Relaxed structures: Al(001) on BeO(11−20) (wurtzite structure)

The metal film is strained to fit the substrate, and the learned potential PET-MAD placed it. DFT then relaxed the substrate's upper half and the film's two nearest planes, with the rest of the film rigid.

The interface (48 Al, 70 Be and 70 O atoms), relaxed in r2SCAN+rVV10:
188
Lattice="-4.6535 4.3624 0 -9.3069 -13.0873 0 0 0 27.3177" pbc="T T F"
O -7.735 -10.339 5.502
O -10.878 -8.158 5.5
O -6.225 -8.158 5.5
O -7.736 -5.976 5.502
O -6.225 -3.795 5.5
O -7.735 -1.614 5.502
O -3.082 -1.614 5.502
O -6.225 0.567 5.5
O -1.571 0.567 5.5
O -3.082 2.749 5.502
Be -11.025 -11.017 5.68
Be -12.241 -8.836 5.682
Be -7.587 -8.836 5.682
Be -11.025 -6.655 5.68
Be -6.371 -6.655 5.68
Be -7.588 -4.474 5.682
Be -6.371 -2.292 5.68
Be -1.718 -2.292 5.68
Be -7.587 -0.111 5.682
Be -2.934 -0.111 5.682
Be -8.547 -10.906 6.768
O -10.086 -10.373 6.801
Be -10.066 -8.725 6.768
O -13.181 -8.192 6.801
O -8.527 -8.192 6.801
Be -8.547 -6.544 6.768
O -10.086 -6.011 6.801
O -5.433 -6.011 6.801
Be -10.066 -4.362 6.768
Be -5.413 -4.362 6.768
O -8.527 -3.83 6.801
O -3.874 -3.83 6.801
Be -8.547 -2.181 6.768
Be -3.893 -2.181 6.768
O -5.433 -1.649 6.801
Be -5.413 0 6.768
Be -0.759 0 6.768
O -3.874 0.533 6.801
Be -3.893 2.181 6.768
O -5.433 2.714 6.801
Be -10.861 -10.914 8.177
O -7.762 -10.379 8.164
Be -12.405 -8.733 8.178
Be -7.752 -8.733 8.178
O -10.852 -8.197 8.163
O -6.198 -8.197 8.163
Be -10.861 -6.552 8.177
Be -6.208 -6.552 8.177
O -7.762 -6.016 8.164
Be -7.752 -4.371 8.178
O -6.198 -3.835 8.163
Be -6.208 -2.189 8.177
O -7.762 -1.654 8.164
O -3.108 -1.654 8.164
Be -7.752 -0.008 8.178
Be -3.098 -0.008 8.178
O -6.198 0.528 8.163
O -1.545 0.527 8.163
Be -6.208 2.173 8.177
O -3.108 2.708 8.164
Be -8.531 -10.911 9.509
O -10.082 -10.378 9.509
Be -10.082 -8.73 9.509
O -13.185 -8.196 9.509
O -8.531 -8.196 9.509
Be -8.531 -6.549 9.509
O -10.082 -6.015 9.509
O -5.429 -6.015 9.509
Be -10.082 -4.368 9.509
Be -5.429 -4.368 9.509
O -8.531 -3.834 9.509
O -3.878 -3.834 9.509
Be -8.531 -2.186 9.509
Be -3.878 -2.186 9.509
O -5.429 -1.653 9.509
Be -5.429 -0.005 9.509
Be -0.775 -0.005 9.509
O -3.878 0.529 9.509
Be -3.878 2.176 9.509
O -5.429 2.71 9.509
Be -12.405 -8.72 10.848
O -10.858 -8.195 10.84
O -7.757 -6.02 10.831
Be -7.749 -4.376 10.834
O -6.197 -3.836 10.823
Be -6.202 -2.196 10.843
O -7.745 -1.654 10.827
Be -7.751 -0.017 10.836
Be -10.863 -10.904 10.851
O -7.764 -10.378 10.854
Be -7.756 -8.722 10.858
O -6.206 -8.203 10.864
Be -6.206 -6.551 10.85
Be -10.855 -6.544 10.855
O -3.099 -1.649 10.873
Be -3.105 -0.005 10.867
O -6.192 0.529 10.869
O -1.557 0.53 10.858
Be -6.207 2.173 10.858
O -3.114 2.707 10.876
Be -8.549 -10.887 12.201
O -10.095 -10.36 12.211
Be -10.083 -8.696 12.235
O -13.214 -8.182 12.2
O -8.527 -8.184 12.217
Be -8.522 -6.539 12.224
O -10.083 -6.008 12.222
O -5.399 -6.023 12.183
Be -10.059 -4.373 12.216
Be -5.424 -4.38 12.196
O -8.54 -3.845 12.18
O -3.871 -3.828 12.195
Be -8.525 -2.207 12.201
Be -3.879 -2.196 12.229
O -5.398 -1.645 12.203
Be -5.419 -0.022 12.231
Be -0.783 0.001 12.21
Be -3.891 2.174 12.232
O -5.436 2.713 12.231
O -3.88 0.53 12.264
Be -12.334 -8.734 13.424
O -7.676 -5.997 13.431
Be -7.635 -4.458 13.368
O -6.238 -3.815 13.398
Be -6.291 -2.29 13.406
O -7.703 -1.635 13.419
Be -7.694 -0.127 13.37
Be -10.901 -10.919 13.472
O -7.752 -10.305 13.489
Be -7.691 -8.693 13.504
O -10.931 -8.149 13.454
Be -10.931 -6.606 13.464
Be -6.231 -6.545 13.467
Be -1.582 -2.213 13.531
O -6.263 0.536 13.545
O -1.588 0.574 13.507
O -6.158 -8.165 13.563
O -3.097 -1.663 13.598
Be -3.068 -0.05 13.566
O -3.084 2.762 13.568
Al -4.137 2.643 15.21
Al -8.541 -10.337 15.281
Al -0.689 0.578 15.3
Al -10.14 -4.005 15.407
Al -3.945 -2.129 15.422
Al -5.774 0.514 15.434
Al -4.86 -5.639 15.855
Al -8.269 -7.752 15.962
Al -7.55 -4.753 16.039
Al -10.732 -6.79 16.108
Al -6.622 -2.023 16.055
Al -3.218 0.36 16.237
Al -7.658 -0.03 17.597
Al -12.677 -8.057 17.67
Al -2.193 -1.698 17.695
Al -7.253 -9.477 17.83
Al -9.987 -8.845 17.8
Al -6.5 -6.686 17.793
Al -5.658 -3.76 17.832
Al -10.641 -11.695 17.859
Al -9.145 -5.806 17.929
Al -8.48 -2.937 17.856
Al -4.952 -0.835 17.883
Al -4.141 2.2 17.889
Al -8.988 -10.61 19.738
Al -11.703 -9.883 19.738
Al -8.213 -7.702 19.738
Al -10.927 -6.974 19.738
Al -4.723 -5.52 19.738
Al -7.437 -4.793 19.738
Al -10.152 -4.066 19.738
Al -3.947 -2.612 19.738
Al -6.661 -1.885 19.738
Al -0.457 -0.431 19.738
Al -3.171 0.296 19.738
Al -5.886 1.023 19.738
Al -10.733 -11.7 21.733
Al -7.243 -9.519 21.733
Al -9.958 -8.792 21.733
Al -12.672 -8.065 21.733
Al -6.468 -6.611 21.733
Al -9.182 -5.884 21.733
Al -5.692 -3.703 21.733
Al -8.407 -2.976 21.733
Al -2.202 -1.521 21.733
Al -4.916 -0.794 21.733
Al -7.631 -0.067 21.733
Al -4.141 2.114 21.733

The strained film alone (48 Al atoms), relaxed in r2SCAN+rVV10:
48
Lattice="-4.6535 4.3624 0 -9.3069 -13.0873 0 0 0 27.3177" pbc="T T F"
Al -0.731 0.676 15.277
Al -4.126 2.758 15.397
Al -8.766 -10.182 15.734
Al -8.17 -7.5 15.764
Al -4.717 -5.515 15.804
Al -7.421 -4.758 15.791
Al -10.12 -4.004 15.78
Al -3.985 -2.661 15.786
Al -6.693 -1.937 15.781
Al -3.286 0.244 15.838
Al -6.029 0.825 15.783
Al -10.854 -6.795 15.928
Al -12.736 -8.218 17.578
Al -2.162 -1.552 17.741
Al -10.71 -11.675 17.804
Al -7.228 -9.417 17.834
Al -9.977 -8.741 17.764
Al -6.456 -6.59 17.806
Al -9.144 -5.827 17.824
Al -5.695 -3.699 17.795
Al -8.397 -2.966 17.796
Al -4.932 -0.855 17.794
Al -7.657 -0.095 17.833
Al -4.149 2.019 17.911
Al -8.988 -10.61 19.738
Al -11.703 -9.883 19.738
Al -8.213 -7.702 19.738
Al -10.927 -6.974 19.738
Al -4.723 -5.52 19.738
Al -7.437 -4.793 19.738
Al -10.152 -4.066 19.738
Al -3.947 -2.612 19.738
Al -6.661 -1.885 19.738
Al -0.457 -0.431 19.738
Al -3.171 0.296 19.738
Al -5.886 1.023 19.738
Al -10.733 -11.7 21.733
Al -7.243 -9.519 21.733
Al -9.958 -8.792 21.733
Al -12.672 -8.065 21.733
Al -6.468 -6.611 21.733
Al -9.182 -5.884 21.733
Al -5.692 -3.703 21.733
Al -8.407 -2.976 21.733
Al -2.202 -1.521 21.733
Al -4.916 -0.794 21.733
Al -7.631 -0.067 21.733
Al -4.141 2.114 21.733

The substrate's slab alone (70 Be and 70 O atoms), relaxed in r2SCAN+rVV10:
140
Lattice="-4.6535 4.3624 0 -9.3069 -13.0873 0 0 0 27.3177" pbc="T T F"
O -7.735 -10.339 5.502
O -10.878 -8.158 5.5
O -6.225 -8.158 5.5
O -7.736 -5.976 5.502
O -6.225 -3.795 5.5
O -7.735 -1.614 5.502
O -3.082 -1.614 5.502
O -6.225 0.567 5.5
O -1.571 0.567 5.5
O -3.082 2.749 5.502
Be -11.025 -11.017 5.68
Be -12.241 -8.836 5.682
Be -7.587 -8.836 5.682
Be -11.025 -6.655 5.68
Be -6.371 -6.655 5.68
Be -7.588 -4.474 5.682
Be -6.371 -2.292 5.68
Be -1.718 -2.292 5.68
Be -7.587 -0.111 5.682
Be -2.934 -0.111 5.682
Be -8.547 -10.906 6.768
O -10.086 -10.373 6.801
Be -10.066 -8.725 6.768
O -13.181 -8.192 6.801
O -8.527 -8.192 6.801
Be -8.547 -6.544 6.768
O -10.086 -6.011 6.801
O -5.433 -6.011 6.801
Be -10.066 -4.362 6.768
Be -5.413 -4.362 6.768
O -8.527 -3.83 6.801
O -3.874 -3.83 6.801
Be -8.547 -2.181 6.768
Be -3.893 -2.181 6.768
O -5.433 -1.649 6.801
Be -5.413 0 6.768
Be -0.759 0 6.768
O -3.874 0.533 6.801
Be -3.893 2.181 6.768
O -5.433 2.714 6.801
Be -10.861 -10.914 8.177
O -7.762 -10.379 8.164
Be -12.405 -8.733 8.178
Be -7.752 -8.733 8.178
O -10.852 -8.197 8.163
O -6.198 -8.197 8.163
Be -10.861 -6.552 8.177
Be -6.208 -6.552 8.177
O -7.762 -6.016 8.164
Be -7.752 -4.371 8.178
O -6.198 -3.835 8.163
Be -6.208 -2.189 8.177
O -7.762 -1.654 8.164
O -3.108 -1.654 8.164
Be -7.752 -0.008 8.178
Be -3.098 -0.008 8.178
O -6.198 0.528 8.163
O -1.545 0.527 8.163
Be -6.208 2.173 8.177
O -3.108 2.708 8.164
Be -8.531 -10.911 9.509
O -10.082 -10.378 9.509
Be -10.082 -8.73 9.509
O -13.185 -8.196 9.509
O -8.531 -8.196 9.509
Be -8.531 -6.549 9.509
O -10.082 -6.015 9.509
O -5.429 -6.015 9.509
Be -10.082 -4.368 9.509
Be -5.429 -4.368 9.509
O -8.531 -3.834 9.509
O -3.878 -3.834 9.509
Be -8.531 -2.186 9.509
Be -3.878 -2.186 9.509
O -5.429 -1.653 9.509
Be -5.429 -0.005 9.509
Be -0.775 -0.005 9.509
O -3.878 0.529 9.509
Be -3.878 2.176 9.509
O -5.429 2.71 9.509
Be -10.861 -10.914 10.84
Be -12.406 -8.733 10.841
Be -7.752 -8.733 10.841
Be -10.861 -6.551 10.84
Be -6.208 -6.551 10.84
Be -7.752 -4.37 10.841
Be -6.208 -2.189 10.84
Be -7.752 -0.008 10.841
Be -3.099 -0.008 10.841
Be -6.208 2.173 10.84
O -7.762 -10.379 10.855
O -10.852 -8.198 10.855
O -6.198 -8.198 10.855
O -7.762 -6.016 10.855
O -6.198 -3.835 10.855
O -7.762 -1.654 10.855
O -3.108 -1.654 10.855
O -6.198 0.527 10.855
O -1.545 0.527 10.855
O -3.108 2.708 10.855
Be -8.547 -10.907 12.25
O -10.086 -10.374 12.217
Be -10.067 -8.726 12.25
O -13.181 -8.192 12.217
O -8.528 -8.192 12.217
Be -8.547 -6.544 12.25
O -10.086 -6.011 12.217
O -5.433 -6.011 12.217
Be -10.067 -4.363 12.25
Be -5.414 -4.363 12.25
O -8.528 -3.83 12.217
O -3.874 -3.83 12.217
Be -8.547 -2.182 12.25
Be -3.893 -2.182 12.25
O -5.433 -1.649 12.217
Be -5.414 -0.001 12.25
Be -0.76 -0.001 12.25
O -3.874 0.533 12.217
Be -3.893 2.181 12.25
O -5.433 2.714 12.217
Be -11.026 -11.019 13.334
Be -12.239 -8.838 13.334
Be -7.586 -8.838 13.334
Be -11.026 -6.657 13.334
Be -6.373 -6.657 13.334
Be -7.586 -4.476 13.334
Be -6.373 -2.294 13.334
Be -1.719 -2.294 13.334
Be -7.586 -0.113 13.334
Be -2.933 -0.113 13.334
O -7.735 -10.339 13.517
O -10.879 -8.159 13.516
O -6.225 -8.159 13.516
O -7.735 -5.977 13.517
O -6.225 -3.796 13.516
O -7.735 -1.614 13.517
O -3.082 -1.615 13.517
O -6.225 0.566 13.516
O -1.572 0.566 13.516
O -3.082 2.748 13.517

The strained film alone (48 Al atoms), relaxed in r2SCAN+rVV10:
48
Lattice="-4.6535 4.3624 0 -9.3069 -13.0873 0 0 0 27.3177" pbc="T T F"
Al -9.052 -10.25 15.772
Al -11.766 -9.523 15.772
Al -8.276 -7.342 15.772
Al -10.991 -6.615 15.772
Al -4.786 -5.161 15.772
Al -7.501 -4.434 15.772
Al -10.215 -3.707 15.772
Al -4.011 -2.252 15.772
Al -6.725 -1.526 15.772
Al -0.52 -0.071 15.772
Al -3.235 0.656 15.772
Al -5.949 1.383 15.772
Al -10.796 -11.34 17.766
Al -7.306 -9.159 17.766
Al -10.021 -8.432 17.766
Al -12.735 -7.705 17.766
Al -6.531 -6.251 17.766
Al -9.245 -5.524 17.766
Al -3.041 -4.069 17.766
Al -5.755 -3.342 17.766
Al -8.47 -2.615 17.766
Al -2.265 -1.161 17.766
Al -4.98 -0.434 17.766
Al -4.204 2.474 17.766
Al -9.05 -10.248 19.706
Al -11.765 -9.521 19.706
Al -8.274 -7.34 19.706
Al -10.989 -6.613 19.706
Al -4.784 -5.159 19.706
Al -7.499 -4.432 19.706
Al -10.213 -3.705 19.706
Al -4.009 -2.25 19.706
Al -6.723 -1.523 19.706
Al -0.519 -0.069 19.706
Al -3.233 0.658 19.706
Al -5.948 1.385 19.706
Al -10.795 -11.339 21.7
Al -7.305 -9.157 21.7
Al -10.02 -8.43 21.7
Al -12.734 -7.703 21.7
Al -6.529 -6.249 21.7
Al -9.244 -5.522 21.7
Al -3.039 -4.068 21.7
Al -5.754 -3.341 21.7
Al -8.468 -2.614 21.7
Al -2.264 -1.16 21.7
Al -4.978 -0.433 21.7
Al -4.203 2.476 21.7
